Relaxed surfaces of La4Cu2O (I4/mmm)

Miller indices refer to the conventional cell with roughly a = 5.0 Å, c = 14.5 Å. A slab's termination, or an adsorbate's site, needn't be the most stable one. Unless it was free, the lattice is the bulk crystal's, which may come from another functional.

A (112) slab with OH added as an adsorbate (12 Cu, 1 H, 24 La and 7 O atoms), relaxed in RPBE with the first 27 atoms held:
44
Lattice="8.1821 0 0 0 14.2372 0 0 0 25.2547" pbc="T T F"
O 0.305 0.044 7.133
La 2.377 0.298 7.915
Cu 1.48 3.592 7.882
Cu 1.454 10.217 7.883
La 7.207 1.806 8.004
La 7.118 8.937 8.042
La 7.445 12.416 8.039
La 7.304 5.293 8.081
La 2.378 7.181 8.071
La 4.103 3.716 8.873
La 4.067 10.782 8.857
Cu 4.98 7.071 9.067
Cu 5.043 14.145 9.113
O 6.634 3.559 9.775
O 6.634 10.678 9.775
Cu 0.051 0 10.547
Cu 0.051 7.119 10.547
La 0.953 3.559 10.983
La 0.953 10.678 10.983
La 5.86 1.78 11.377
La 5.86 5.339 11.377
La 5.86 8.898 11.377
La 5.86 12.458 11.377
La 2.584 0 11.771
La 2.584 7.119 11.771
Cu 3.486 3.559 12.207
Cu 3.486 10.678 12.207
O 5.135 0.016 13.075
O 5.15 7.109 13.075
Cu 6.704 10.601 13.636
Cu 6.73 3.505 13.653
La 7.635 0.187 13.869
La 7.621 7.254 13.889
La 4.365 1.775 14.675
La 4.525 5.333 14.708
La 4.323 8.877 14.74
La 1.138 3.719 14.804
Cu 2.061 6.82 14.813
La 4.547 12.476 14.791
Cu 2.066 14.131 14.842
La 1.183 10.93 14.858
O 3.254 10.728 15.654
O 3.31 3.56 16.14
H 3.287 3.566 17.112

A (112) slab with OH added as an adsorbate (12 Cu, 1 H, 24 La and 7 O atoms), relaxed in RPBE with the first 27 atoms held:
44
Lattice="8.1821 0 0 0 14.2372 0 0 0 25.2547" pbc="T T F"
O 0.305 0.044 7.133
La 2.377 0.298 7.915
Cu 1.48 3.592 7.882
Cu 1.454 10.217 7.883
La 7.207 1.806 8.004
La 7.118 8.937 8.042
La 7.445 12.416 8.039
La 7.304 5.293 8.081
La 2.378 7.181 8.071
La 4.103 3.716 8.873
La 4.067 10.782 8.857
Cu 4.98 7.071 9.067
Cu 5.043 14.145 9.113
O 6.634 3.559 9.775
O 6.634 10.678 9.775
Cu 0.051 0 10.547
Cu 0.051 7.119 10.547
La 0.953 3.559 10.983
La 0.953 10.678 10.983
La 5.86 1.78 11.377
La 5.86 5.339 11.377
La 5.86 8.898 11.377
La 5.86 12.458 11.377
La 2.584 0 11.771
La 2.584 7.119 11.771
Cu 3.486 3.559 12.207
Cu 3.486 10.678 12.207
O 5.091 0.048 13.043
O 5.103 7.093 13.06
Cu 6.664 10.602 13.635
Cu 6.757 3.488 13.678
La 7.648 0.144 13.873
La 7.674 7.232 13.981
La 1.153 3.535 14.721
La 4.531 5.307 14.66
La 4.521 1.696 14.784
La 4.291 8.842 14.812
La 1.153 10.995 14.806
La 4.503 12.485 14.754
Cu 2.077 0.127 14.898
Cu 2.065 6.628 14.877
O 3.217 10.72 15.62
O 5.894 7.129 15.821
H 6.242 7.092 16.726

A (112) slab with OH added as an adsorbate (12 Cu, 1 H, 24 La and 7 O atoms), relaxed in RPBE with the first 27 atoms held:
44
Lattice="8.1821 0 0 0 14.2372 0 0 0 25.2547" pbc="T T F"
O 0.305 0.044 7.133
La 2.377 0.298 7.915
Cu 1.48 3.592 7.882
Cu 1.454 10.217 7.883
La 7.207 1.806 8.004
La 7.118 8.937 8.042
La 7.445 12.416 8.039
La 7.304 5.293 8.081
La 2.378 7.181 8.071
La 4.103 3.716 8.873
La 4.067 10.782 8.857
Cu 4.98 7.071 9.067
Cu 5.043 14.145 9.113
O 6.634 3.559 9.775
O 6.634 10.678 9.775
Cu 0.051 0 10.547
Cu 0.051 7.119 10.547
La 0.953 3.559 10.983
La 0.953 10.678 10.983
La 5.86 1.78 11.377
La 5.86 5.339 11.377
La 5.86 8.898 11.377
La 5.86 12.458 11.377
La 2.584 0 11.771
La 2.584 7.119 11.771
Cu 3.486 3.559 12.207
Cu 3.486 10.678 12.207
O 5.078 0.049 13.114
O 5.141 7.121 13.075
Cu 1.523 2.038 13.473
Cu 6.843 3.472 13.671
Cu 6.658 10.761 13.661
La 7.645 7.218 13.84
La 7.6 0.059 14.016
La 4.275 1.858 14.702
La 4.556 5.372 14.695
La 4.348 12.508 14.734
La 4.475 8.922 14.771
La 1.155 10.449 14.833
Cu 2.078 7.158 14.875
La 1.027 4.185 15.173
O 3.206 10.735 15.658
O 3.311 3.666 16.224
H 3.441 3.717 17.187

A (116) slab (12 Cu, 24 La and 6 O atoms), relaxed in r2SCAN+rVV10 with the first 16 atoms held:
42
Lattice="7.0229 0 0 0 12.7266 0 0 0 27.4617" pbc="T T F"
La 1.756 8.367 11.761
La 5.267 8.367 11.761
Cu 0 10.772 12.18
La 3.511 2.485 12.471
O 0 6.913 12.746
La 3.511 11.342 13.021
Cu 0 3.055 13.311
La 1.756 5.46 13.731
La 5.267 5.46 13.731
Cu 3.511 7.866 14.15
La 0 12.305 14.441
O 3.511 4.007 14.716
La 0 8.435 14.991
Cu 3.511 0.148 15.282
La 1.756 2.553 15.701
La 5.267 2.553 15.701
La 5.912 1.68 7.947
La 3.368 8.111 8.834
O 6.991 0.068 8.929
La 2.706 3.791 9.373
Cu 0.103 8.581 9.393
La 1.959 11.521 9.497
La 5.385 11.115 9.648
Cu 3.813 1.002 10.034
Cu 5.296 3.211 10.269
La 6.88 5.541 10.467
O 3.498 9.798 10.596
Cu 3.569 5.876 11.137
La 0.138 1.245 11.285
La 3.649 9.675 16.177
Cu 0.058 5.044 16.324
O 7.009 1.122 16.866
La 3.368 5.38 16.995
Cu 1.784 7.709 17.193
Cu 0.301 9.918 17.428
La 1.873 12.532 17.814
La 5.47 12.126 17.964
Cu 3.614 2.339 18.068
La 6.217 7.129 18.088
O 3.479 10.852 18.533
La 6.879 2.809 18.627
La 2.4 9.24 19.514

A (213) slab (12 Cu, 24 La and 6 O atoms), relaxed in r2SCAN+rVV10 with the first 17 atoms held:
42
Lattice="7.9576 0 0 1.5495 10.9956 0 0 0 28.0046" pbc="T T F"
O 6.408 2.461 11.845
La 7.183 7.959 11.845
Cu 4.885 6.04 12.134
La 3.974 9.533 12.711
La 5.633 0.328 12.852
La 0.885 2.118 12.992
Cu 7.931 5.611 13.569
La 5.633 3.692 13.858
O 6.408 9.19 13.858
Cu 3.336 1.773 14.147
La 2.424 5.265 14.724
La 5.633 7.056 14.864
La 8.842 8.846 15.005
Cu 6.381 1.344 15.582
O 4.859 4.922 15.87
La 5.633 10.42 15.87
Cu 3.336 8.501 16.159
O 1.603 10.576 8.376
La 8.624 8.556 8.593
La 5.001 7.104 9.222
La 3.736 10.777 9.181
La 6.844 1.173 9.619
O 7.225 6.805 9.561
Cu 1.398 2.607 10.014
Cu 6.32 10.135 10.251
La 7.336 4.589 10.636
La 3.965 3.003 10.95
La 2.329 6.479 11.516
Cu 1.424 9.818 11.47
La 0.987 1.03 16.506
La 4.095 2.757 16.809
La 7.329 4.363 16.86
Cu 6.336 8.179 17.553
Cu 1.72 9.589 17.805
Cu 1.923 4.304 17.902
O 3.264 0.629 17.987
La 4.274 6.051 17.999
La 8.661 7.111 18.613
La 5.929 0.293 18.795
La 4.214 9.581 19.132
Cu 5.408 3.335 19.157
La 2.551 2.114 19.707

A (101) slab (12 Cu, 24 La and 6 O atoms), relaxed in r2SCAN+rVV10:
42
Lattice="4.966 0 0 0 15.1205 0 0 0 29.7115" pbc="T T F"
La 2.483 14.72 7.745
O 0 0.019 7.927
La 0 2.167 8.877
La 2.483 9.924 9.417
La 2.483 6.464 9.909
Cu 2.483 12.604 9.896
Cu 0 4.624 10.104
La 0 13.991 10.206
Cu 2.483 0.554 10.536
Cu 0 8.323 10.475
La 2.483 3.193 11.657
La 0 10.779 11.973
O 2.483 6.004 12.299
La 0 6.06 12.372
O 0 13.437 12.642
La 2.483 13.444 12.671
La 0 0.898 13.419
La 2.483 8.468 13.395
Cu 0 3.546 14.174
Cu 2.483 11.04 14.441
La 2.483 5.083 14.673
La 0 12.705 15.039
Cu 0 6.748 15.27
Cu 2.483 14.242 15.537
La 2.483 1.769 16.292
La 0 9.32 16.316
La 0 4.344 17.041
O 2.483 4.351 17.07
La 2.483 11.728 17.34
O 0 11.784 17.412
La 2.483 7.009 17.739
La 0 14.595 18.055
Cu 0 2.114 19.175
Cu 2.483 9.465 19.237
La 2.483 3.797 19.506
Cu 2.483 13.164 19.607
Cu 0 5.184 19.816
La 0 11.324 19.803
La 0 7.864 20.295
La 2.483 0.5 20.834
O 2.483 2.648 21.785
La 0 3.068 21.967

A (103) slab (16 Cu, 32 La and 8 O atoms), relaxed in r2SCAN+rVV10 with the first 22 atoms held:
56
Lattice="9.9319 0 0 -2.483 10.3189 0 0 0 29.3862" pbc="T T F"
Cu 0 9.701 12.482
Cu 4.966 9.701 12.482
La 0 6.734 12.975
O 2.483 6.734 12.975
La 4.966 6.734 12.975
O 7.449 6.734 12.975
Cu 0 3.767 13.468
Cu 4.966 3.767 13.468
La 2.483 1.272 14.453
La 7.449 1.272 14.453
La 2.483 4.942 14.693
La 7.449 4.942 14.693
La 2.483 8.611 14.933
La 7.449 8.611 14.933
Cu 0 6.116 15.918
Cu 4.966 6.116 15.918
La 0 3.149 16.411
O 2.483 3.149 16.411
La 4.966 3.149 16.411
O 7.449 3.149 16.411
Cu 0 0.182 16.905
Cu 4.966 0.182 16.905
La -0.002 1.757 7.87
La 4.981 4.355 8.54
La 0.018 5.109 8.698
Cu 2.279 2.95 9.11
Cu 7.663 2.959 9.116
La 2.65 0.073 9.436
La 7.271 0.108 9.409
O -0.026 0.152 9.534
O 4.977 0.066 9.803
Cu 4.97 6.743 10.153
Cu 0.01 7.368 10.228
La 7.397 8.455 11.046
La 2.474 4.65 11.242
La 7.461 4.678 11.245
La 2.538 8.378 11.164
La -0.006 1.771 11.544
La 4.96 1.804 11.588
La 0.006 8.112 17.842
La 4.972 8.079 17.798
La 2.471 5.205 18.141
La 7.458 5.233 18.144
La 7.394 1.505 18.222
La 2.535 1.428 18.34
Cu -0.01 2.515 19.159
Cu 4.962 3.141 19.233
O 4.955 9.817 19.584
O 0.026 9.731 19.852
La 7.282 9.81 19.95
La 2.661 9.776 19.977
Cu 2.268 6.924 20.27
Cu 7.653 6.934 20.277
La -0.018 4.774 20.688
La 4.951 5.528 20.846
La 0.002 8.126 21.516

A (112) slab (8 Cu, 16 La and 4 O atoms), relaxed in r2SCAN+rVV10 with the first 12 atoms held:
28
Lattice="7.0229 0 0 0 7.9576 0 0 0 27.4955" pbc="T T F"
Cu 0 7.931 11.72
La 3.511 0.885 12.168
La 1.756 5.633 12.547
La 5.267 5.633 12.547
La 0 2.424 12.925
Cu 3.511 3.336 13.373
O 0 4.859 14.122
Cu 3.511 6.381 14.871
La 0 7.293 15.319
La 1.756 4.084 15.698
La 5.267 4.084 15.698
La 3.511 0.875 16.076
O 0 0.208 8.321
La 0 2.298 9.103
Cu 3.511 1.397 9.157
La 1.777 7.029 9.194
La 5.246 7.029 9.194
La 3.511 3.894 10.139
Cu 0 4.816 10.399
O 3.511 6.362 10.891
Cu 0 1.856 16.813
O 3.511 3.3 17.313
Cu 0 4.804 17.939
La 3.511 5.806 18.211
La 0 7.382 18.834
La 1.845 2.696 19.017
La 5.178 2.696 19.017
Cu 3.511 0.367 19.165

A (105) slab (20 Cu, 40 La and 10 O atoms), relaxed in r2SCAN+rVV10 with the first 20 atoms held:
70
Lattice="9.9319 0 0 -2.483 14.3221 0 0 0 28.02" pbc="T T F"
Cu 0 13.016 11.767
Cu 4.966 13.016 11.767
La 2.483 7.865 12.772
La 7.449 7.865 12.772
Cu 0 2.714 13.777
Cu 4.966 2.714 13.777
La 2.483 11.37 13.885
La 7.449 11.37 13.885
La 0 5.713 14.01
O 2.483 5.713 14.01
La 4.966 5.713 14.01
O 7.449 5.713 14.01
La 2.483 0.056 14.135
La 7.449 0.056 14.135
Cu 0 8.711 14.243
Cu 4.966 8.711 14.243
La 2.483 3.56 15.248
La 7.449 3.56 15.248
Cu 2.483 12.732 16.253
Cu 7.449 12.732 16.253
La 0.002 2.207 7.867
Cu 0.01 10.85 8.91
La 2.655 0.187 8.975
La 7.277 0.187 8.974
Cu 4.956 10.891 8.953
O 0 0.215 9.07
O 4.967 0.075 9.313
Cu 2.284 3.072 9.302
Cu 7.649 3.077 9.297
La 4.961 4.835 9.255
La -0.003 5.356 9.331
La 2.539 8.669 9.415
La 7.395 8.707 9.406
La 7.448 12.246 10.111
La 2.484 12.147 10.255
Cu 4.974 7.007 11.132
Cu -0.006 7.125 11.317
La 0.001 1.314 11.418
La 4.965 1.408 11.421
O 2.484 9.99 11.511
O 7.447 10.043 11.46
La -0.016 10.096 11.573
La 4.981 10.096 11.611
La 2.426 4.244 11.774
La 7.505 4.244 11.774
La 2.427 7.181 16.246
La 7.506 7.181 16.246
La 0.016 1.33 16.447
La 4.951 1.329 16.409
O 7.448 1.436 16.509
O 2.485 1.382 16.56
La 4.967 10.017 16.599
La -0.001 10.111 16.602
Cu 0.006 4.301 16.703
Cu 4.958 4.419 16.888
La 4.965 13.601 17.765
La 0.001 13.502 17.909
La 2.537 2.718 18.614
La 7.393 2.756 18.605
La 0.003 6.07 18.689
Cu 2.283 8.348 18.723
Cu 7.648 8.353 18.718
O 4.965 11.35 18.707
La 4.971 6.59 18.765
O 0 11.21 18.95
La 2.655 11.238 19.046
La 7.277 11.239 19.045
Cu 4.975 0.534 19.067
Cu -0.01 0.576 19.11
La -0.002 9.218 20.153

A (314) slab (32 Cu, 64 La and 16 O atoms), relaxed in r2SCAN+rVV10 with the first 40 atoms held:
112
Lattice="15.7037 0 0 -3.1407 15.6021 0 0 0 27.1398" pbc="T T F"
O 3.141 3.793 11.787
O 1.57 11.595 11.787
La 14.133 6.909 12.132
La 12.563 14.71 12.132
Cu 10.993 2.24 12.47
La 0.785 4.11 12.506
La 8.637 4.11 12.506
Cu 6.281 5.979 12.541
Cu 9.422 10.041 12.47
La -0.785 11.911 12.506
La 7.067 11.911 12.506
Cu 4.711 13.78 12.541
La 3.141 1.31 12.879
La 1.57 9.111 12.879
O 14.133 4.426 13.225
O 12.563 12.227 13.225
La 9.422 7.541 13.57
La 7.852 15.342 13.57
Cu 6.281 2.872 13.908
La 3.926 4.742 13.943
La 11.778 4.742 13.943
Cu 4.711 10.673 13.908
La 2.356 12.543 13.943
La 10.207 12.543 13.943
Cu 1.57 6.611 13.979
Cu 0 14.412 13.979
La 14.133 1.943 14.317
La 12.563 9.744 14.317
O 9.422 5.058 14.662
O 7.852 12.859 14.662
La 6.281 0.372 15.007
La 4.711 8.173 15.007
Cu 1.57 3.504 15.345
Cu 0 11.306 15.345
La -0.785 5.374 15.381
La 7.067 5.374 15.381
Cu 12.563 7.244 15.416
La -2.356 13.175 15.381
La 5.496 13.175 15.381
Cu 10.993 15.045 15.416
La 14.579 2.391 7.948
La 13.02 9.903 8.073
La 6.942 1.968 8.321
La 5.352 9.764 8.295
La 13.001 5.98 8.641
Cu 5.034 4.589 8.714
Cu 3.427 12.383 8.702
Cu 7.922 8.213 8.871
Cu 9.53 0.374 8.952
O 12.694 2.12 9.006
O 11.09 10.113 9.069
La 0.475 7.315 9.166
La -1.266 15.093 9.195
La 8.722 10.785 9.339
La 10.353 2.907 9.385
La 7.752 5.51 9.39
La 6.129 13.32 9.426
La 2.477 3.15 9.46
La 0.945 10.888 9.458
Cu -0.202 4.566 9.676
Cu 4.524 1.042 9.809
Cu 3.038 8.846 9.825
Cu -1.563 12.284 9.755
La 9.306 15.525 10.015
O 7.908 3.073 10.248
La 10.724 7.884 10.221
O 6.316 10.862 10.235
Cu 0.206 1.686 10.558
Cu -1.397 9.511 10.711
La 3.446 6.351 10.899
La 1.831 14.134 10.859
Cu 11.131 5.221 11.034
La 11.748 11.322 11.071
La 13.385 3.229 11.18
La 5.509 3.346 11.157
La 3.938 11.168 11.167
Cu 9.269 13.062 11.206
La 8.01 0.758 11.566
La 6.457 8.562 11.554
La 9.349 2.448 15.473
La 7.754 10.205 15.518
La 1.657 0.928 15.937
La 0.071 8.699 15.945
O 4.666 5.78 16.21
O 3.074 13.519 16.17
Cu 12.749 3.94 16.644
Cu 7.976 7.672 16.704
Cu 11.174 11.796 16.656
Cu 6.289 15.583 16.894
La 2.968 11.002 16.952
La 4.673 3.226 17.072
La 10.259 5.613 17.091
La 2.221 5.869 17.076
La 8.581 13.377 17.094
La 0.716 13.96 17.08
La 12.241 1.245 17.556
Cu 2.817 8.394 17.556
La 10.775 9.092 17.584
Cu 5.915 11.475 17.57
O -1.578 13.346 17.809
Cu 7.488 4.526 17.87
O -0.084 5.402 17.866
Cu 5.392 0.637 18.032
La -0.192 3.182 18.056
La -1.539 11.102 18.054
La 5.539 6.803 18.201
La 4.117 14.017 18.297
O 9.795 14.834 18.441
La 13.619 6.615 18.51
O 11.448 7.104 18.472
La 11.972 14.361 18.461
La 7.954 1.966 18.582
